Relaxed point defects in InSiS3 (P-31m)

Each is one defect in a periodic cell, named by the atoms that it adds and removes. Nearby atoms may have rearranged, and its site needn't be the most stable one. Unless it was free, the lattice is the bulk crystal's, which may come from another functional.

One interstitial In atom (In13S36Si12, charge -3), relaxed in r2SCAN+rVV10:
61
Lattice="9.3133 5.377 0 0 10.7541 0 0 0 13.0911" pbc="T T T"
In 9.303 12.554 0.015
Si 3.068 5.445 1.046
Si 9.272 5.356 1.06
Si 6.248 10.759 1.074
S 5.126 5.387 1.606
S 8.283 7.149 1.618
S 2.118 7.256 1.595
S 5.16 8.99 1.576
S 8.306 10.643 1.593
S 8.175 14.37 1.579
S 1.905 3.837 1.711
S 1.941 10.522 1.723
S 5.563 12.58 1.84
In 3.142 12.537 3.247
S 4.317 10.418 4.71
S 0.781 1.788 4.841
S 4.292 3.8 4.826
S 7.209 5.289 4.949
S 1.074 5.377 4.929
S 1.02 8.984 4.942
S 7.366 8.976 4.938
S 4.078 7.237 4.956
S 7.236 12.529 4.965
Si 3.123 5.417 5.484
Si 9.255 5.361 5.496
Si 6.247 10.702 5.465
In 6.215 7.165 6.528
In 0.009 7.145 6.618
In 0.067 3.533 6.686
In 3.092 9.033 6.664
In 6.146 14.289 6.705
In 3.149 12.482 6.776
Si 3.087 5.381 7.748
Si 6.234 10.751 7.736
Si 9.293 16.085 7.763
S 5.145 5.423 8.287
S 8.233 7.096 8.301
S 2.078 7.178 8.284
S 5.221 8.944 8.251
S 8.298 10.694 8.273
S 8.239 14.303 8.282
S 2.028 3.698 8.436
S 1.946 10.583 8.484
S 5.389 12.506 8.511
S 4.202 3.798 11.135
S 4.249 10.591 11.114
S 0.895 1.788 11.204
S 1.047 5.465 11.333
S 0.956 8.976 11.342
S 7.219 5.379 11.352
S 4.118 7.234 11.358
S 7.271 8.983 11.359
S 7.249 12.528 11.381
Si 3.107 5.427 11.87
Si 9.281 5.404 11.888
Si 6.192 10.746 11.892
In 3.169 12.558 12.838
In 0.051 3.565 12.943
In 3.085 9.052 12.931
In 6.113 3.576 12.968
In 6.206 7.184 13.022

One interstitial In atom (In13S36Si12, charge +2, atomic moments summing to 0.7 μB), relaxed in r2SCAN+rVV10:
61
Lattice="9.3133 5.377 0 0 10.7541 0 0 0 13.0911" pbc="T T T"
Si 3.145 5.413 1.063
Si 9.263 5.393 1.068
Si 6.224 10.701 1.064
S 2.076 3.591 1.522
S 5.179 12.523 1.54
S 5.188 5.342 1.636
S 2.095 7.167 1.646
S 8.283 7.181 1.647
S 5.15 8.952 1.621
S 2.048 10.749 1.556
S 8.269 10.724 1.647
S 8.254 14.348 1.619
In 3.109 12.547 3.271
S 1.024 5.367 4.898
S 7.253 5.357 4.902
S 4.118 7.183 4.918
S 1.064 8.967 4.9
S 7.263 8.985 4.891
S 7.232 12.575 4.921
S 1.032 1.781 5.019
S 4.131 3.606 4.989
S 4.159 10.757 4.998
Si 3.065 5.413 5.474
Si 6.261 10.767 5.475
Si 9.301 16.077 5.478
In 0.002 7.163 6.59
In 6.212 7.156 6.562
In 3.065 8.893 6.684
In 9.27 9.015 6.669
In 6.265 14.338 6.681
In 3.108 12.529 6.844
Si 3.106 5.367 7.73
Si 9.305 5.373 7.734
Si 6.206 10.736 7.732
S 2.039 3.606 8.318
S 5.162 5.372 8.281
S 2.045 7.122 8.316
S 8.26 7.149 8.276
S 5.186 8.937 8.261
S 2.04 10.703 8.34
S 8.256 10.769 8.311
S 5.214 12.524 8.344
S 8.31 14.322 8.3
S 1.001 1.809 11.311
S 4.164 3.638 11.288
S 7.274 5.423 11.318
S 4.167 7.155 11.337
S 7.218 8.977 11.314
S 4.174 10.73 11.293
S 1.042 5.41 11.356
S 1.038 8.976 11.353
S 7.266 12.552 11.371
Si 3.103 5.389 11.898
Si 0.012 10.759 11.903
Si 6.22 10.766 11.899
In 3.119 12.553 12.787
In 6.246 3.65 12.944
In 6.218 7.169 13.039
In 3.132 8.914 12.961
In 9.243 8.972 12.958
In 0.013 7.175 13.071

One interstitial In atom (In13S36Si12, charge -2, atomic moments summing to 0.7 μB), relaxed in r2SCAN+rVV10:
61
Lattice="9.3133 5.377 0 0 10.7541 0 0 0 13.0911" pbc="T T T"
Si 3.066 5.449 1.04
Si 9.274 5.361 1.053
Si 6.24 10.767 1.071
S 5.119 5.375 1.61
S 8.296 7.155 1.628
S 2.107 7.261 1.571
S 5.146 9.013 1.603
S 8.303 10.654 1.57
S 8.18 14.367 1.556
S 1.87 3.872 1.727
S 1.934 10.496 1.735
S 5.587 12.594 1.852
In 3.136 1.811 3.058
S 7.25 5.318 4.915
S 1.071 5.373 4.932
S 4.115 7.178 4.934
S 1.034 8.958 4.94
S 7.29 8.97 4.897
S 4.198 10.647 4.947
S 0.946 1.769 4.962
S 4.212 3.654 4.955
S 7.247 12.522 4.967
Si 3.113 5.393 5.5
Si 6.25 10.716 5.497
Si 9.288 16.089 5.499
In 0.01 7.132 6.612
In 6.23 7.147 6.551
In 0.001 3.556 6.696
In 3.111 8.937 6.689
In 6.213 14.315 6.706
In 3.109 12.514 6.756
Si 3.114 5.365 7.761
Si 6.234 10.719 7.756
Si 9.298 16.093 7.76
S 5.165 5.417 8.309
S 2.071 7.138 8.313
S 8.231 7.081 8.327
S 5.243 8.911 8.284
S 8.283 10.722 8.328
S 8.288 14.295 8.309
S 2.071 3.629 8.38
S 2.011 10.668 8.38
S 5.248 12.484 8.388
S 4.206 3.797 11.119
S 4.24 10.599 11.106
S 0.891 1.804 11.184
S 1.049 5.459 11.317
S 0.971 9 11.319
S 7.218 5.4 11.355
S 4.129 7.232 11.363
S 7.256 8.983 11.363
S 7.231 12.534 11.351
Si 3.109 5.426 11.864
Si 9.283 5.417 11.881
Si 6.185 10.752 11.889
In 3.161 12.566 12.769
In 0.038 3.566 12.933
In 3.09 9.051 12.926
In 6.121 3.582 12.953
In 6.202 7.193 13.046
In 9.299 12.561 13.075

One interstitial Si atom (In12S36Si13, charge +2), relaxed in r2SCAN+rVV10:
61
Lattice="9.3133 5.377 0 0 10.7541 0 0 0 13.0911" pbc="T T T"
In 0.025 7.193 0.014
Si 3.158 5.416 1.119
Si 9.287 5.418 1.133
Si 6.216 10.722 1.138
S 2.125 3.582 1.618
S 5.208 5.375 1.668
S 2.097 7.173 1.691
S 8.281 7.2 1.691
S 5.163 8.953 1.672
S 2.068 10.783 1.663
S 8.269 10.757 1.705
S 5.145 12.532 1.653
S 8.28 14.361 1.667
Si 3.131 12.519 3.238
S 4.1 3.562 4.847
S 7.25 5.35 4.825
S 1.004 5.352 4.816
S 4.108 7.156 4.839
S 1.045 8.932 4.826
S 7.235 8.968 4.798
S 4.134 10.778 4.846
S 7.236 12.558 4.838
S 1.056 1.748 4.876
Si 3.052 5.376 5.374
Si 6.233 10.759 5.368
Si 9.307 16.065 5.386
In 6.198 7.14 6.486
In 9.3 12.515 6.534
In 3.04 8.874 6.584
In 9.262 8.992 6.551
In 6.251 14.319 6.57
In 3.089 12.503 6.725
Si 3.096 5.337 7.635
Si 6.178 10.724 7.629
Si 9.303 16.114 7.645
S 2.027 3.576 8.218
S 5.152 5.338 8.191
S 2.044 7.092 8.236
S 8.264 7.143 8.183
S 5.154 8.926 8.162
S 8.226 10.74 8.22
S 5.19 12.512 8.244
S 8.294 14.317 8.216
S 2.037 10.685 8.255
S 4.179 3.65 11.342
S 1.015 1.84 11.372
S 1.05 5.406 11.415
S 7.303 5.438 11.361
S 4.164 7.172 11.38
S 1.069 9.004 11.411
S 7.233 9.013 11.373
S 4.176 10.752 11.356
S 7.259 12.58 11.434
Si 3.114 5.4 11.949
Si 0.036 0.03 11.963
Si 6.219 10.79 11.967
In 3.128 1.821 12.855
In 6.263 3.681 13.012
In 3.147 8.932 13.039
In 9.258 8.987 13.05
In 6.23 7.195 13.056

One interstitial Si atom (In12S36Si13, charge +4), loosely relaxed in r2SCAN+rVV10:
61
Lattice="9.3133 5.377 0 0 10.7541 0 0 0 13.0911" pbc="T T T"
In 0.129 3.61 0.044
In 0.144 7.174 0.025
Si 3.271 5.389 1.016
Si 9.233 5.386 1.158
Si 6.449 10.766 1.272
S 5.354 5.368 1.501
S 2.167 10.756 1.544
S 2.285 3.577 1.618
S 2.297 7.211 1.598
S 8.274 14.312 1.625
S 8.297 7.191 1.695
S 8.478 10.753 1.802
S 5.191 9.118 1.97
S 5.178 12.406 1.987
Si 4.006 10.757 2.746
S 7.175 5.37 4.849
S 7.202 8.943 4.802
S 4.113 10.758 4.837
S 7.195 12.568 4.831
S 0.988 1.767 4.893
S 4.006 3.577 4.936
S 0.944 5.384 4.908
S 0.99 8.974 4.892
S 4.009 7.187 4.962
Si 9.233 5.366 5.437
Si 6.273 10.744 5.357
Si 2.992 5.374 5.491
In 6.103 3.591 6.548
In 6.119 7.122 6.545
In 9.19 8.969 6.562
In 9.193 12.522 6.576
In 2.875 1.921 6.732
In 2.859 8.811 6.753
Si 6.048 10.736 7.615
Si 2.995 5.364 7.749
Si 9.192 5.366 7.692
S 8.168 7.159 8.233
S 5.045 8.94 8.165
S 8.083 10.733 8.227
S 5.032 12.51 8.184
S 8.166 14.316 8.226
S 1.888 3.628 8.34
S 5.062 5.345 8.279
S 1.943 10.745 8.281
S 1.895 7.089 8.368
S 4.268 3.633 11.226
S 7.504 5.404 11.201
S 4.287 7.141 11.239
S 1.111 8.971 11.344
S 1.11 1.849 11.395
S 1.108 5.403 11.393
S 7.329 9.007 11.483
S 4.27 10.779 11.489
S 7.351 12.51 11.46
Si 3.192 5.388 11.84
Si 0.196 10.773 11.967
Si 6.307 10.767 12.099
In 6.385 3.732 12.763
In 6.381 7.037 12.82
In 3.187 8.835 12.817
In 3.198 1.952 12.859

One interstitial Si atom (In12S36Si13, charge -2), loosely relaxed in r2SCAN+rVV10:
61
Lattice="9.3133 5.377 0 0 10.7541 0 0 0 13.0911" pbc="T T T"
In 6.142 14.16 0.019
In 2.948 9.255 0.205
Si 6.203 10.614 0.994
Si 1.842 2.27 1.092
Si 9.053 5.36 1.095
Si 3.047 5.29 1.276
S 8.283 10.596 1.508
S 7.815 6.973 1.631
S 5.206 12.369 1.597
S 8.266 14.203 1.638
S 5.113 5.255 1.68
S 2.016 7.098 1.723
S 5.239 8.889 1.718
S 1.487 11.211 2.243
S 2.213 3.767 2.535
S 7.332 5.443 4.838
S 7.329 9.081 4.846
S 4.178 7.227 4.854
S 1.081 9.061 4.865
S 4.214 10.864 4.867
S 7.324 12.628 4.905
S 1.067 1.928 5.027
S 4.247 3.69 4.968
S 1.097 5.492 4.979
Si 0.056 0.08 5.441
Si 6.28 10.843 5.417
Si 3.168 5.457 5.494
In 6.283 7.23 6.469
In 3.16 9.024 6.514
In 3.185 1.872 6.608
In 0.027 3.676 6.65
In 6.279 3.679 6.608
In 0.062 7.257 6.616
Si 0.047 0.063 7.693
Si 3.179 5.46 7.747
Si 6.256 10.81 7.674
S 5.255 8.98 8.136
S 8.274 7.191 8.224
S 2.123 10.768 8.197
S 5.256 12.606 8.241
S 2.146 3.661 8.283
S 5.234 5.484 8.275
S 2.137 7.238 8.279
S 8.297 10.812 8.29
S 8.332 14.411 8.259
S 4.431 10.582 10.752
S 0.84 1.447 10.899
S 4.179 3.595 11.269
S 0.829 8.772 11.268
S 7.239 8.786 11.285
S 1.017 5.219 11.352
S 7.132 5.203 11.442
S 7.277 12.425 11.365
S 3.909 7.063 11.54
Si 6.244 10.616 11.8
Si 9.242 15.945 11.877
Si 3.004 5.196 12.064
In 3.143 12.137 12.206
In 9.198 8.696 12.919
In 0.043 7.045 13.031
In 5.985 7.067 12.986

One interstitial Si atom (In12S36Si13, charge -4), loosely relaxed in r2SCAN+rVV10:
61
Lattice="9.3133 5.377 0 0 10.7541 0 0 0 13.0911" pbc="T T T"
Si 1.936 11.827 -0.001
In 9.285 12.471 0.052
In 0.277 3.274 0.241
In 3.93 2.398 0.719
Si 9.063 5.332 1.139
Si 3.128 5.572 1.126
Si 6.26 10.716 1.181
S 2.047 7.38 1.531
S 5.014 9.035 1.545
S 7.994 14.275 1.468
S 5.122 5.597 1.722
S 7.959 7.042 1.732
S 8.356 10.558 1.675
S 2.251 3.923 2.111
S 1.53 10.869 2.223
S 5.538 12.233 2.416
S 7.266 5.346 4.812
S 7.22 8.983 4.818
S 1.004 1.805 4.924
S 4.145 3.583 4.904
S 1.034 5.403 4.931
S 4.09 7.137 4.857
S 0.986 8.917 4.88
S 4.128 10.721 4.911
S 7.322 12.507 4.977
Si 6.201 10.745 5.426
Si 9.312 16.099 5.394
Si 3.092 5.354 5.463
In 6.204 7.144 6.471
In 6.221 14.324 6.544
In 3.088 8.913 6.555
In 9.284 8.939 6.559
In 3.102 12.505 6.569
In 0.018 7.133 6.666
Si 3.113 5.326 7.727
Si 6.197 10.709 7.688
Si 9.304 16.104 7.659
S 2.04 3.534 8.196
S 5.192 5.391 8.171
S 8.253 7.11 8.209
S 5.208 8.897 8.198
S 2.052 10.665 8.206
S 5.19 12.513 8.224
S 8.26 14.34 8.249
S 2.08 7.085 8.32
S 8.246 10.67 8.277
S 3.951 3.958 10.78
S 1.091 1.371 10.887
S 4.457 10.771 10.976
S 7.171 5.443 11.293
S 0.765 8.794 11.254
S 7.41 12.398 11.263
S 4.004 7.339 11.402
S 0.982 5.294 11.532
S 7.373 8.916 11.565
Si 9.251 16.02 11.842
Si 3.061 5.45 11.901
Si 6.275 10.734 11.945
In 6.055 3.512 12.495
In 3.003 9.396 12.756
In 6.07 7.239 13.055

One interstitial Si atom (In12S36Si13, charge +3, atomic moments summing to 0.6 μB), relaxed in r2SCAN+rVV10:
61
Lattice="9.3133 5.377 0 0 10.7541 0 0 0 13.0911" pbc="T T T"
In 0.025 7.195 0.087
Si 3.183 5.399 1.187
Si 9.285 5.45 1.201
Si 6.195 10.713 1.21
S 2.177 3.535 1.71
S 5.238 5.368 1.712
S 2.109 7.16 1.742
S 8.27 7.232 1.736
S 5.146 8.937 1.717
S 2.083 10.865 1.74
S 5.075 12.51 1.747
S 8.285 14.381 1.718
S 8.255 10.76 1.761
Si 3.145 12.516 3.252
S 7.224 8.978 4.74
S 1.128 1.72 4.791
S 4.047 3.511 4.766
S 7.266 5.348 4.766
S 0.973 5.352 4.773
S 4.101 7.138 4.785
S 1.066 8.907 4.787
S 4.12 10.858 4.759
S 7.244 12.587 4.788
Si 3.026 5.359 5.303
Si 0.017 10.672 5.317
Si 6.238 10.786 5.292
In 6.199 7.132 6.417
In 9.251 9.014 6.512
In 9.295 12.511 6.511
In 6.289 14.311 6.538
In 3.011 8.833 6.561
In 3.082 12.503 6.737
Si 3.096 5.309 7.57
Si 0.001 10.746 7.583
Si 6.159 10.723 7.56
S 5.158 5.313 8.113
S 8.269 7.152 8.111
S 5.135 8.92 8.083
S 2.009 3.573 8.185
S 2.044 7.055 8.2
S 2.04 10.671 8.218
S 8.199 10.74 8.176
S 5.196 12.513 8.202
S 8.317 14.327 8.18
S 1.013 1.853 11.412
S 4.192 3.653 11.373
S 7.329 5.458 11.394
S 4.165 7.144 11.42
S 7.211 9.037 11.416
S 4.173 10.751 11.396
S 1.042 5.398 11.488
S 1.084 9.009 11.485
S 7.254 12.6 11.508
Si 0.054 0.042 12.025
Si 3.11 5.38 12.011
Si 6.206 10.811 12.034
In 3.131 1.833 12.861
In 6.276 3.726 13.029
In 6.231 7.199 13.086
In 3.169 8.907 13.066
In 9.231 8.985 13.081

One interstitial Si atom (In12S36Si13, charge -1, atomic moments summing to 0.7 μB), loosely relaxed in r2SCAN+rVV10:
61
Lattice="9.3133 5.377 0 0 10.7541 0 0 0 13.0911" pbc="T T T"
In 9.308 12.411 0
In 6.155 14.168 0.045
In 2.999 9.046 0.086
Si 1.879 2.258 1.019
Si 6.183 10.656 1.04
Si 9.051 5.384 1.118
Si 3.057 5.269 1.263
S 8.261 10.588 1.572
S 5.186 12.406 1.625
S 5.123 5.266 1.674
S 7.849 6.991 1.734
S 2.019 7.076 1.721
S 5.155 8.917 1.684
S 8.264 14.227 1.663
S 1.637 11.103 2.057
S 2.243 3.724 2.499
S 7.317 9.07 4.839
S 7.322 5.417 4.853
S 4.183 7.224 4.863
S 1.082 9.042 4.859
S 4.218 10.849 4.854
S 7.318 12.63 4.918
S 1.067 1.89 4.965
S 4.257 3.682 4.967
S 1.105 5.477 4.954
Si 0.053 0.06 5.434
Si 6.279 10.837 5.417
Si 3.172 5.448 5.487
In 6.28 7.225 6.476
In 3.158 9.024 6.517
In 3.185 1.859 6.571
In 0.033 3.664 6.605
In 6.28 3.67 6.631
In 0.065 7.242 6.606
Si 0.053 0.058 7.685
Si 3.174 5.453 7.739
Si 6.26 10.802 7.673
S 8.286 7.198 8.2
S 5.246 8.986 8.158
S 2.128 10.777 8.191
S 2.139 3.646 8.252
S 5.231 5.479 8.275
S 2.135 7.231 8.279
S 8.305 10.798 8.276
S 5.239 12.578 8.26
S 8.348 14.404 8.272
S 0.793 1.472 10.871
S 4.321 10.515 10.965
S 4.218 3.693 11.184
S 7.214 8.807 11.327
S 7.127 5.212 11.439
S 0.992 5.252 11.377
S 0.897 8.823 11.404
S 7.245 12.44 11.367
S 3.949 7.067 11.535
Si 6.235 10.635 11.862
Si 9.211 16.002 11.908
Si 2.99 5.222 12.05
In 3.111 12.373 12.026
In 6.034 7.056 13.033
In 9.182 8.718 12.962

One interstitial Si atom (In12S36Si13, charge -3, atomic moments summing to 0.6 μB), loosely relaxed in r2SCAN+rVV10:
61
Lattice="9.3133 5.377 0 0 10.7541 0 0 0 13.0911" pbc="T T T"
In 9.269 12.472 0.048
In 0.255 3.295 0.174
In 3.849 2.397 0.808
Si 9.045 5.372 1.114
Si 3.066 5.611 1.128
Si 6.241 10.708 1.163
S 7.972 14.307 1.443
S 4.993 9.024 1.529
S 5.112 5.507 1.599
S 2.033 7.427 1.55
S 7.924 7.073 1.681
S 8.34 10.562 1.651
S 2.192 3.962 2.108
S 1.497 10.869 2.219
S 5.571 12.263 2.387
S 7.287 5.338 4.825
S 7.255 8.968 4.837
S 1.036 1.801 4.948
S 4.164 3.567 4.899
S 1.05 5.39 4.938
S 4.13 7.122 4.851
S 1.019 8.91 4.89
S 4.159 10.715 4.912
S 7.338 12.497 4.983
Si 3.115 5.342 5.444
Si 0.025 10.715 5.403
Si 6.23 10.728 5.443
In 6.233 7.128 6.491
In 3.116 8.905 6.547
In 9.312 8.934 6.587
In 3.132 12.498 6.585
In 6.234 14.309 6.552
In 0.034 7.126 6.669
Si 3.132 5.326 7.701
Si 0.015 10.714 7.665
Si 6.218 10.696 7.703
S 2.085 3.538 8.227
S 5.196 5.354 8.204
S 8.272 7.097 8.221
S 5.22 8.877 8.197
S 2.081 10.651 8.203
S 5.211 12.502 8.236
S 8.275 14.329 8.246
S 2.106 7.089 8.301
S 8.266 10.667 8.297
S 1.068 1.391 10.876
S 3.942 3.852 11.013
S 4.432 10.748 10.953
S 7.16 5.452 11.264
S 0.755 8.802 11.257
S 7.342 12.455 11.314
S 3.985 7.322 11.359
S 0.956 5.318 11.481
S 7.366 8.95 11.524
Si 9.231 16.031 11.808
Si 3.018 5.476 11.924
Si 6.239 10.745 11.938
In 6.065 3.59 12.588
In 3 9.395 12.729
In 6.064 7.274 12.992
Si 1.903 11.802 13.074

One interstitial S atom (In12S37Si12, charge +2), relaxed in r2SCAN+rVV10:
61
Lattice="9.3133 5.377 0 0 10.7541 0 0 0 13.0911" pbc="T T T"
In 6.317 7.075 0.062
S 1.641 10.716 0.537
Si 3.166 5.259 0.929
Si 6.207 10.651 1.007
S 2.155 3.418 1.397
S 2.131 7.049 1.461
S 5.109 8.893 1.541
S 5.075 12.393 1.505
S 5.19 5.253 1.599
S 8.28 10.604 1.567
S 8.225 14.074 1.64
S 8.343 7.016 1.809
Si 9.266 15.878 1.887
S 1.601 9.983 3.163
S 4.053 3.776 4.823
S 7.154 5.586 4.848
S 0.952 2.033 4.933
S 0.936 5.591 4.922
S 4.011 7.372 4.869
S 7.186 9.131 4.895
S 4.115 10.934 4.919
S 0.86 9.28 4.95
S 7.242 12.687 4.978
Si 3.016 5.551 5.409
Si 9.144 5.721 5.525
Si 6.172 10.901 5.485
In 6.113 3.73 6.526
In 3.067 1.965 6.565
In 6.118 7.34 6.55
In 3.104 9.113 6.634
In 9.227 9.087 6.627
In 9.19 12.492 6.793
Si 3.059 5.507 7.66
Si 9.225 5.535 7.748
Si 6.122 10.879 7.738
S 2.028 3.726 8.233
S 5.12 5.504 8.205
S 2.03 7.286 8.25
S 1.988 10.88 8.229
S 8.198 14.464 8.199
S 8.164 7.284 8.314
S 5.115 9.073 8.275
S 5.107 12.67 8.265
S 8.162 10.79 8.385
S 1.084 1.833 11.095
S 4.391 3.638 11.14
S 1.083 8.801 11.116
S 1.165 5.314 11.214
S 4.371 7.037 11.238
S 4.251 10.675 11.179
S 7.302 8.85 11.348
S 7.309 12.472 11.326
S 7.613 5.315 11.653
Si 3.229 5.317 11.765
Si 0.417 10.688 11.787
Si 6.286 10.66 11.846
In 3.289 12.639 12.594
In 3.235 8.739 12.722
In 0.068 3.515 12.935
In 0.072 7.02 12.93
In 6.274 14.228 13.049

One interstitial S atom (In12S37Si12, charge +4), loosely relaxed in r2SCAN+rVV10:
61
Lattice="9.3133 5.377 0 0 10.7541 0 0 0 13.0911" pbc="T T T"
In 0.035 7.193 0.002
Si 3.144 5.37 1.062
Si 9.23 5.402 1.052
Si 6.293 10.581 1.269
S 2.022 10.778 1.486
S 8.196 14.349 1.55
S 2.172 3.529 1.59
S 5.212 5.317 1.584
S 2.105 7.14 1.665
S 8.256 7.179 1.655
S 5.128 8.898 1.723
S 8.335 10.7 1.764
S 5.374 12.449 2.026
S 3.801 12.097 3.258
S 4.334 10.617 4.536
S 7.322 8.939 4.772
S 7.281 12.621 4.819
S 1.024 5.385 4.895
S 7.287 5.367 4.875
S 1.142 1.732 4.953
S 4.105 3.609 5.048
S 4.088 7.229 4.986
S 1.109 8.967 4.952
Si 6.415 10.768 5.269
Si 3.055 5.426 5.495
Si 0.026 10.728 5.478
In 6.201 7.129 6.538
In 6.231 3.629 6.627
In 9.278 8.976 6.552
In 9.287 12.527 6.583
In 2.944 1.892 6.858
In 2.92 8.808 6.852
Si 6.114 10.745 7.56
Si 9.267 5.374 7.742
Si 3.077 5.365 7.772
S 8.236 7.179 8.23
S 5.135 8.96 8.152
S 8.148 10.747 8.176
S 5.131 12.51 8.187
S 5.139 5.374 8.3
S 8.258 14.315 8.274
S 1.942 3.649 8.357
S 1.957 7.071 8.405
S 2.007 10.735 8.367
S 7.292 5.511 11.223
S 0.919 1.873 11.28
S 4.124 3.648 11.261
S 4.163 7.188 11.346
S 1.039 8.994 11.344
S 1.008 5.408 11.399
S 7.181 9.07 11.454
S 4.143 10.81 11.452
S 7.224 12.575 11.478
Si 0.009 0.031 11.863
Si 3.086 5.419 11.888
Si 6.166 10.836 12.078
In 2.942 1.896 12.774
In 6.247 3.818 12.775
In 6.21 7.206 13.05
In 3.093 8.913 13.003
In 9.279 8.988 13.08

One interstitial S atom (In12S37Si12, charge -2), loosely relaxed in r2SCAN+rVV10:
61
Lattice="9.3133 5.377 0 0 10.7541 0 0 0 13.0911" pbc="T T T"
Si 3.244 5.356 0.972
Si 0.156 10.737 1.039
S 5.391 8.633 1.292
Si 6.286 10.757 1.294
S 5.361 12.832 1.314
S 5.299 5.355 1.459
S 2.189 3.585 1.559
S 2.187 7.11 1.583
S 8.399 7.105 1.575
S 2.22 10.728 1.59
S 8.417 10.758 1.649
S 8.397 14.362 1.553
S 5.207 10.713 3.183
S 0.921 5.398 4.92
S 0.885 1.812 5.017
S 3.971 3.597 4.953
S 7.119 5.404 4.951
S 3.963 7.212 4.986
S 7.15 8.917 4.971
S 0.879 8.99 5
S 7.15 12.607 4.951
Si 5.976 10.755 5.206
S 3.696 10.769 5.372
Si 2.968 5.396 5.483
Si 9.172 5.398 5.549
In 6.062 3.572 6.572
In 6.063 7.201 6.602
In 9.129 8.978 6.604
In 9.134 12.562 6.585
In 2.922 1.831 6.856
In 2.909 8.948 6.856
Si 6.067 10.764 7.528
Si 2.967 5.39 7.736
Si 9.137 5.39 7.804
S 8.103 10.769 8.213
S 1.889 3.641 8.335
S 5.025 5.372 8.276
S 8.111 7.174 8.332
S 5.115 8.988 8.303
S 5.127 12.531 8.3
S 8.11 14.346 8.307
S 1.889 7.123 8.354
S 1.825 10.759 8.5
S 4.188 3.619 11.169
S 7.456 5.367 11.196
S 4.167 7.147 11.187
S 1.106 5.372 11.335
S 1.172 8.949 11.334
S 7.407 9.046 11.318
S 7.401 12.469 11.325
S 1.157 1.81 11.362
S 4.309 10.75 11.371
Si 3.177 5.369 11.807
Si 0.183 10.744 11.882
Si 6.338 10.75 12.067
In 6.34 7.103 12.732
In 6.334 14.374 12.765
In 3.259 8.914 13.013
In 3.26 12.568 12.979
In 0.071 3.582 13.075
In 0.094 7.157 13.05

One interstitial S atom (In12S37Si12, charge +3, atomic moments summing to 0.7 μB), loosely relaxed in r2SCAN+rVV10:
61
Lattice="9.3133 5.377 0 0 10.7541 0 0 0 13.0911" pbc="T T T"
Si 9.218 5.367 1.007
Si 3.12 5.343 1.07
Si 6.283 10.563 1.225
S 1.986 10.712 1.497
S 8.179 14.323 1.538
S 2.146 3.502 1.598
S 5.19 5.296 1.582
S 8.247 7.144 1.632
S 2.081 7.111 1.671
S 5.124 8.873 1.697
S 8.33 10.664 1.735
S 5.403 12.433 1.99
S 3.846 12.103 3.259
S 4.351 10.634 4.583
S 7.346 8.963 4.801
S 1.146 1.767 4.939
S 1.042 5.416 4.911
S 7.302 5.397 4.871
S 7.301 12.638 4.852
S 4.135 3.675 5.041
S 4.099 7.26 5
S 1.116 8.989 4.956
Si 6.418 10.787 5.316
Si 3.069 5.459 5.534
Si 0.04 10.757 5.471
In 6.217 7.155 6.544
In 6.232 3.655 6.628
In 9.301 9.002 6.571
In 9.289 12.548 6.603
In 2.984 1.914 6.804
In 2.931 8.83 6.854
Si 6.146 10.761 7.581
Si 9.285 5.399 7.729
Si 3.082 5.398 7.792
S 8.254 7.197 8.235
S 5.149 8.978 8.167
S 8.174 10.764 8.218
S 5.141 12.528 8.191
S 5.145 5.399 8.316
S 2.026 10.765 8.35
S 8.268 14.35 8.276
S 1.977 3.653 8.354
S 1.962 7.104 8.427
S 7.244 5.501 11.207
S 0.919 1.844 11.279
S 4.104 3.619 11.283
S 1.003 8.977 11.318
S 0.997 5.389 11.395
S 4.125 7.172 11.355
S 7.173 9.046 11.41
S 4.133 10.792 11.446
S 7.21 12.56 11.458
Si 9.281 5.386 11.839
Si 3.069 5.392 11.902
Si 6.168 10.806 12.053
In 2.93 1.839 12.823
In 6.234 3.796 12.778
In 6.191 7.193 13.034
In 3.057 8.906 13.006
In 0.015 7.169 13.083
In 9.264 8.956 13.057

One interstitial S atom (In12S37Si12, charge -1, atomic moments summing to 0.7 μB), loosely relaxed in r2SCAN+rVV10:
61
Lattice="9.3133 5.377 0 0 10.7541 0 0 0 13.0911" pbc="T T T"
Si 3.283 5.332 1
Si 0.19 10.715 1.041
Si 6.346 10.665 1.25
S 5.414 12.826 1.327
S 5.42 8.642 1.418
S 5.349 5.315 1.48
S 8.427 14.336 1.543
S 2.228 3.564 1.584
S 2.23 7.088 1.613
S 8.44 7.086 1.592
S 2.249 10.699 1.612
S 8.45 10.71 1.663
S 5.213 11.069 3.06
S 3.939 3.603 4.947
S 0.871 5.418 4.92
S 7.076 5.421 4.926
S 7.042 8.975 4.88
S 0.847 1.816 4.979
S 3.915 7.21 4.976
S 0.849 8.998 4.986
S 7.117 12.648 4.994
S 3.723 10.716 5.269
Si 5.958 10.811 5.258
Si 2.921 5.396 5.485
Si 9.127 5.401 5.523
In 6.016 3.617 6.61
In 6.015 7.205 6.571
In 9.083 8.99 6.556
In 9.114 12.578 6.623
In 2.884 1.831 6.771
In 2.866 8.941 6.829
Si 6.024 10.773 7.562
Si 2.921 5.383 7.74
Si 9.096 5.406 7.777
S 8.068 10.753 8.211
S 1.85 3.624 8.307
S 4.978 5.39 8.287
S 8.068 7.196 8.289
S 5.066 8.983 8.278
S 5.047 12.534 8.287
S 8.076 14.364 8.313
S 1.858 7.126 8.362
S 1.8 10.773 8.44
S 4.234 3.597 11.201
S 7.495 5.389 11.205
S 1.155 5.358 11.349
S 4.232 7.141 11.255
S 1.212 8.932 11.344
S 7.42 8.995 11.345
S 7.428 12.442 11.338
S 1.202 1.796 11.363
S 4.327 10.727 11.391
Si 3.227 5.355 11.836
Si 0.225 10.73 11.882
Si 6.36 10.718 12.044
In 6.409 14.392 12.736
In 6.383 7.09 12.837
In 3.291 8.899 13.049
In 3.281 12.55 12.997
In 0.126 3.555 13.071
In 0.145 7.129 13.061
